Relaxed structures: Fm-3m Al(111) on Fm-3m RbBr(100)

14 cells of Al(111) on 4 of RbBr(100), with [1-21] along [011]; the film is strained by −0.5% and −1.5% in the plane and +1.0% along its normal. The learned potential PET-MAD placed the film on the substrate, for up to three pairs of terminations. DFT then relaxed up to 6 Å on each side of the interface, with the rest of the substrate held and the rest of the film rigid, and the same atoms of each slab alone.

The interface (Al84Br24Rb24), relaxed in r2SCAN+rVV10:
132
Lattice="4.8483 0 0 0 19.3932 0 0 0 46.08" pbc="T T F"
Br 4.847 -0.001 6.928
Rb 2.424 2.425 6.929
Br 4.847 4.847 6.928
Rb 2.424 7.273 6.929
Br 4.847 9.696 6.928
Rb 2.424 12.121 6.929
Br 4.847 14.544 6.928
Rb 2.424 16.969 6.929
Rb 0.011 0.009 10.343
Rb 0.011 4.857 10.343
Rb 0.011 9.705 10.343
Rb 0.011 14.554 10.343
Br 2.419 2.424 10.351
Br 2.419 7.273 10.351
Br 2.419 12.121 10.351
Br 2.419 16.969 10.351
Br 0 0 13.782
Rb 2.424 2.424 13.782
Br 0 4.848 13.782
Rb 2.424 7.272 13.782
Br 0 9.697 13.782
Rb 2.424 12.121 13.782
Br 0 14.545 13.782
Rb 2.424 16.969 13.782
Rb 0 0 17.211
Br 2.424 2.424 17.211
Rb 0 4.848 17.211
Br 2.424 7.272 17.211
Rb 0 9.697 17.211
Br 2.424 12.121 17.211
Rb 0 14.545 17.211
Br 2.424 16.969 17.211
Rb 2.411 2.414 20.611
Br 4.835 4.833 20.599
Rb 2.411 7.254 20.609
Br 4.835 9.69 20.621
Rb 2.411 12.1 20.638
Rb 2.411 16.96 20.645
Br 4.835 19.37 20.627
Br 4.835 14.532 20.654
Rb 4.813 0.033 24.028
Br 2.39 2.427 23.988
Rb 4.816 4.824 23.995
Br 2.39 7.219 23.985
Rb 4.813 9.613 24.021
Br 2.388 12.056 24.095
Rb 4.809 14.509 24.06
Br 2.388 16.975 24.122
Al 2.387 11.711 27.49
Al 2.387 17.244 27.471
Al 2.389 0.621 27.594
Al 4.809 2.013 27.614
Al 2.388 3.393 27.559
Al 2.388 6.168 27.562
Al 4.809 7.55 27.611
Al 2.39 8.94 27.591
Al 4.809 13.086 27.64
Al 2.391 14.478 27.612
Al 4.809 15.869 27.642
Al 4.811 4.781 27.661
Al 4.811 10.329 27.655
Al 4.81 18.625 27.654
Al 1.567 2.011 29.948
Al 1.577 4.781 29.945
Al 1.567 7.551 29.947
Al 1.577 10.328 29.941
Al 1.571 13.087 29.946
Al 1.572 15.87 29.944
Al 1.577 18.627 29.94
Al 3.99 0.627 29.956
Al 3.986 3.392 29.957
Al 3.987 6.171 29.956
Al 3.99 8.935 29.956
Al 3.983 11.709 29.954
Al 3.991 14.478 29.96
Al 3.982 17.247 29.952
Al 0.746 0.625 32.288
Al 3.17 2.011 32.288
Al 0.746 3.396 32.288
Al 3.17 4.781 32.288
Al 0.746 6.166 32.288
Al 3.17 7.551 32.288
Al 0.746 8.937 32.288
Al 3.17 10.322 32.288
Al 0.746 11.707 32.288
Al 3.17 13.092 32.288
Al 0.746 14.477 32.288
Al 3.17 15.863 32.288
Al 0.746 17.248 32.288
Al 3.17 18.633 32.288
Al 2.362 0.625 34.607
Al 4.786 2.011 34.607
Al 2.362 3.396 34.607
Al 4.786 4.781 34.607
Al 2.362 6.166 34.607
Al 4.786 7.551 34.607
Al 2.362 8.937 34.607
Al 4.786 10.322 34.607
Al 2.362 11.707 34.607
Al 4.786 13.092 34.607
Al 2.362 14.477 34.607
Al 4.786 15.863 34.607
Al 2.362 17.248 34.607
Al 4.786 18.633 34.607
Al 3.976 0.621 36.919
Al 1.552 2.006 36.919
Al 3.976 3.391 36.919
Al 1.552 4.776 36.919
Al 3.976 6.161 36.919
Al 1.552 7.547 36.919
Al 3.976 8.932 36.919
Al 1.552 10.317 36.919
Al 3.976 11.702 36.919
Al 1.552 13.088 36.919
Al 3.976 14.473 36.919
Al 1.552 15.858 36.919
Al 3.976 17.243 36.919
Al 1.552 18.628 36.919
Al 0.74 0.615 39.252
Al 3.164 2 39.252
Al 0.74 3.385 39.252
Al 3.164 4.77 39.252
Al 0.74 6.155 39.252
Al 3.164 7.541 39.252
Al 0.74 8.926 39.252
Al 3.164 10.311 39.252
Al 0.74 11.696 39.252
Al 3.164 13.082 39.252
Al 0.74 14.467 39.252
Al 3.164 15.852 39.252
Al 0.74 17.237 39.252
Al 3.164 18.622 39.252

The strained slab of Fm-3m Al(111) alone (Al84), relaxed in r2SCAN+rVV10:
84
Lattice="4.8483 0 0 0 19.3932 0 0 0 25.6" pbc="T T F"
Al 2.38 0.626 6.997
Al 4.804 2.011 6.997
Al 2.38 3.396 6.997
Al 4.804 4.781 6.997
Al 2.38 6.166 6.997
Al 4.804 7.552 6.997
Al 2.38 8.937 6.997
Al 4.804 10.322 6.997
Al 2.38 11.707 6.996
Al 4.804 13.092 6.997
Al 2.38 14.477 6.997
Al 4.804 15.863 6.997
Al 2.38 17.248 7
Al 4.804 18.634 6.997
Al 3.996 0.623 9.329
Al 1.572 2.008 9.329
Al 3.996 3.393 9.329
Al 1.572 4.778 9.329
Al 3.996 6.163 9.329
Al 1.572 7.549 9.329
Al 3.996 8.934 9.329
Al 1.571 10.319 9.329
Al 3.996 11.704 9.329
Al 1.571 13.09 9.329
Al 3.996 14.475 9.329
Al 1.572 15.86 9.329
Al 3.996 17.245 9.329
Al 1.571 18.631 9.329
Al 0.754 0.624 11.641
Al 3.178 2.01 11.641
Al 0.754 3.395 11.641
Al 3.178 4.78 11.641
Al 0.754 6.165 11.641
Al 3.178 7.551 11.641
Al 0.754 8.936 11.641
Al 3.178 10.321 11.641
Al 0.754 11.706 11.641
Al 3.178 13.091 11.641
Al 0.754 14.477 11.641
Al 3.178 15.862 11.641
Al 0.754 17.247 11.641
Al 3.178 18.632 11.641
Al 2.37 0.624 13.959
Al 4.794 2.01 13.959
Al 2.37 3.395 13.959
Al 4.794 4.78 13.959
Al 2.37 6.165 13.959
Al 4.794 7.551 13.959
Al 2.37 8.936 13.959
Al 4.794 10.321 13.959
Al 2.37 11.706 13.959
Al 4.794 13.091 13.959
Al 2.37 14.477 13.959
Al 4.794 15.862 13.959
Al 2.37 17.247 13.959
Al 4.794 18.632 13.959
Al 3.984 0.62 16.272
Al 1.56 2.005 16.272
Al 3.984 3.39 16.272
Al 1.56 4.775 16.272
Al 3.984 6.16 16.272
Al 1.56 7.546 16.272
Al 3.984 8.931 16.272
Al 1.56 10.316 16.272
Al 3.984 11.701 16.272
Al 1.56 13.087 16.272
Al 3.984 14.472 16.272
Al 1.56 15.857 16.272
Al 3.984 17.242 16.272
Al 1.56 18.628 16.272
Al 0.747 0.614 18.604
Al 3.172 1.999 18.604
Al 0.747 3.384 18.604
Al 3.172 4.769 18.604
Al 0.747 6.154 18.604
Al 3.172 7.54 18.604
Al 0.747 8.925 18.604
Al 3.172 10.31 18.604
Al 0.747 11.695 18.604
Al 3.172 13.081 18.604
Al 0.747 14.466 18.604
Al 3.172 15.851 18.604
Al 0.747 17.236 18.604
Al 3.172 18.622 18.604
